Relaxed structures from a DFT study of the aqueous equilibrium [Mg(H2O)6]²⁺ + C2H3O2⁻ ⇌ [Mg(C2H3O2)(H2O)5]⁺ + H2O; ligand, in any protonation state: acetate

They can include metastable forms and fragments. Learned potentials proposed many of the starting structures.

A dissolved species (2 C, 13 H, 1 Mg and 7 O atoms, charge +1, singlet), relaxed in B3LYP-D4 in a continuum of water:
23
pbc="F F F"
Mg 0.732 -0.489 -0.027
O -1.001 0.408 0.545
C -1.863 1.093 -0.098
C -3.059 1.597 0.68
O -1.77 1.349 -1.33
H -3.665 0.732 0.996
H -3.68 2.273 0.078
H -2.723 2.11 1.594
O 0.473 0.176 -1.994
O 1.098 -1.263 1.893
O 2.499 -1.429 -0.642
O 1.827 1.207 0.567
O -0.301 -2.276 -0.43
H 1.126 0.791 -2.359
H -0.386 0.695 -1.904
H 1.196 -0.641 2.631
H 0.522 -1.97 2.222
H 3.208 -1.588 0.001
H 2.94 -1.144 -1.457
H 1.369 2.062 0.557
H 2.7 1.375 0.177
H -1.261 -2.217 -0.556
H 0.02 -2.851 -1.143

A dissolved species (2 C, 11 H, 1 Mg and 6 O atoms, charge +1, singlet), relaxed in B3LYP-D4 in a continuum of water:
20
pbc="F F F"
Mg -0.072 0.177 -0.573
O -0.626 0.159 1.468
C 0.306 -0.675 1.712
C 0.493 -1.221 3.102
O 1.051 -1.058 0.756
H 0.229 -0.468 3.856
H -0.191 -2.078 3.225
H 1.521 -1.577 3.252
O 0.96 -0.319 -2.295
O 1.217 1.795 -0.248
O -1.426 -1.366 -0.984
O -1.433 1.5 -1.384
H 0.824 0.198 -3.106
H 1.917 -0.47 -2.24
H 1.483 2.357 -0.993
H 1.022 2.405 0.482
H -1.616 -1.608 -1.904
H -2.281 -1.38 -0.527
H -2.173 1.225 -1.947
H -1.206 2.404 -1.65

A dissolved species (2 C, 13 H, 1 Mg and 7 O atoms, charge +1, singlet), relaxed in B3LYP-D4 in a continuum of water:
23
pbc="F F F"
Mg 0.512 0.58 0.328
O -0.573 -1.1 -0.067
C -1.589 -1.313 -0.806
C -2.103 -2.735 -0.878
O -2.175 -0.406 -1.461
H -2.437 -3.047 0.124
H -1.283 -3.409 -1.172
H -2.935 -2.831 -1.587
O 1.756 -0.596 1.529
O -0.616 1.035 2.042
O -0.81 1.722 -0.803
O 1.766 0.322 -1.352
O 1.751 2.218 0.781
H -1.42 1.013 -1.18
H 1.421 2.909 1.376
H -1.16 1.838 2.056
H 1.355 0.006 -2.172
H 2.676 -0.331 1.682
H 1.777 -1.555 1.383
H -0.208 0.978 2.92
H -0.469 2.228 -1.555
H 2.57 -0.211 -1.246
H 2.196 2.687 0.057

A dissolved species (2 C, 13 H, 1 Mg and 7 O atoms, charge +1, singlet), relaxed in B3LYP-D4 in a continuum of water:
23
pbc="F F F"
Mg 0.399 -0.646 -0.346
O -0.882 0.865 0.118
C -0.758 1.908 0.84
C -1.982 2.784 1
O 0.314 2.226 1.425
H -2.747 2.226 1.565
H -2.409 3.013 0.012
H -1.748 3.715 1.533
O 1.929 0.299 0.713
O -1.105 -1.47 -1.552
O 1.123 0.306 -2.071
O -0.19 -1.747 1.357
O 1.579 -2.325 -0.793
H 1.444 1.093 1.1
H 2.333 -0.171 1.458
H -1.14 -2.429 -1.694
H -2.022 -1.194 -1.392
H 0.929 -0.043 -2.955
H 2.038 0.628 -2.109
H -0.774 -1.299 1.989
H -0.564 -2.635 1.246
H 1.888 -2.891 -0.067
H 2.345 -2.214 -1.378

A dissolved species with 12 outer waters (2 C, 37 H, 1 Mg and 19 O atoms, charge +1, singlet), relaxed in B3LYP-D4 in a continuum of water:
59
pbc="F F F"
Mg 0.054 0.365 -0.445
O -1.227 2 -0.192
C -1.328 2.822 0.78
C -2.608 3.618 0.888
O -0.411 2.999 1.629
H -3.472 2.939 0.839
H -2.68 4.3 0.026
H -2.639 4.203 1.815
O 1.51 1.511 0.539
O -1.349 -0.775 -1.445
O 0.7 1.112 -2.29
O -0.75 -0.448 1.348
O 1.416 -1.261 -0.597
H 0.97 2.157 1.066
H 2.215 1.132 1.131
H -1.073 -1.531 -1.997
H -2.328 -0.682 -1.487
H 0.641 0.551 -3.104
H 1.599 1.499 -2.285
H -0.508 0.025 2.179
H -1.744 -0.463 1.34
H 1.353 -1.869 0.181
H 2.373 -1.022 -0.686
O -3.454 -0.349 1.323
H -3.904 -1.122 1.694
H -3.747 -0.305 0.382
O 3.561 0.445 1.91
H 3.102 -0.182 2.522
H 3.863 -0.079 1.142
O 1.997 -1.018 3.624
H 1.616 -1.695 3.02
H 1.312 -0.321 3.668
O -3.04 2.237 -2.199
H -2.344 2.184 -1.493
H -2.562 2.116 -3.033
O 0.845 -2.634 1.676
H 0.068 -2.031 1.63
H 0.497 -3.555 1.713
O 4.01 -0.459 -0.75
H 3.921 0.443 -1.139
H 4.659 -0.929 -1.294
O -0.012 -5.258 1.786
H -0.582 -5.44 2.551
H -0.548 -5.517 1.019
O 0.32 -2.595 -2.727
H 0.857 -2.266 -1.966
H 0.464 -3.551 -2.779
O -0.017 1.029 3.562
H -0.675 1.08 4.272
H -0.148 1.839 3.021
O 3.206 2.053 -1.526
H 3.672 2.898 -1.615
H 2.663 2.115 -0.705
O 0.467 -0.506 -4.475
H 1.26 -0.521 -5.032
H 0.473 -1.365 -3.989
O -3.994 -0.145 -1.374
H -4.716 -0.531 -1.891
H -3.804 0.75 -1.762
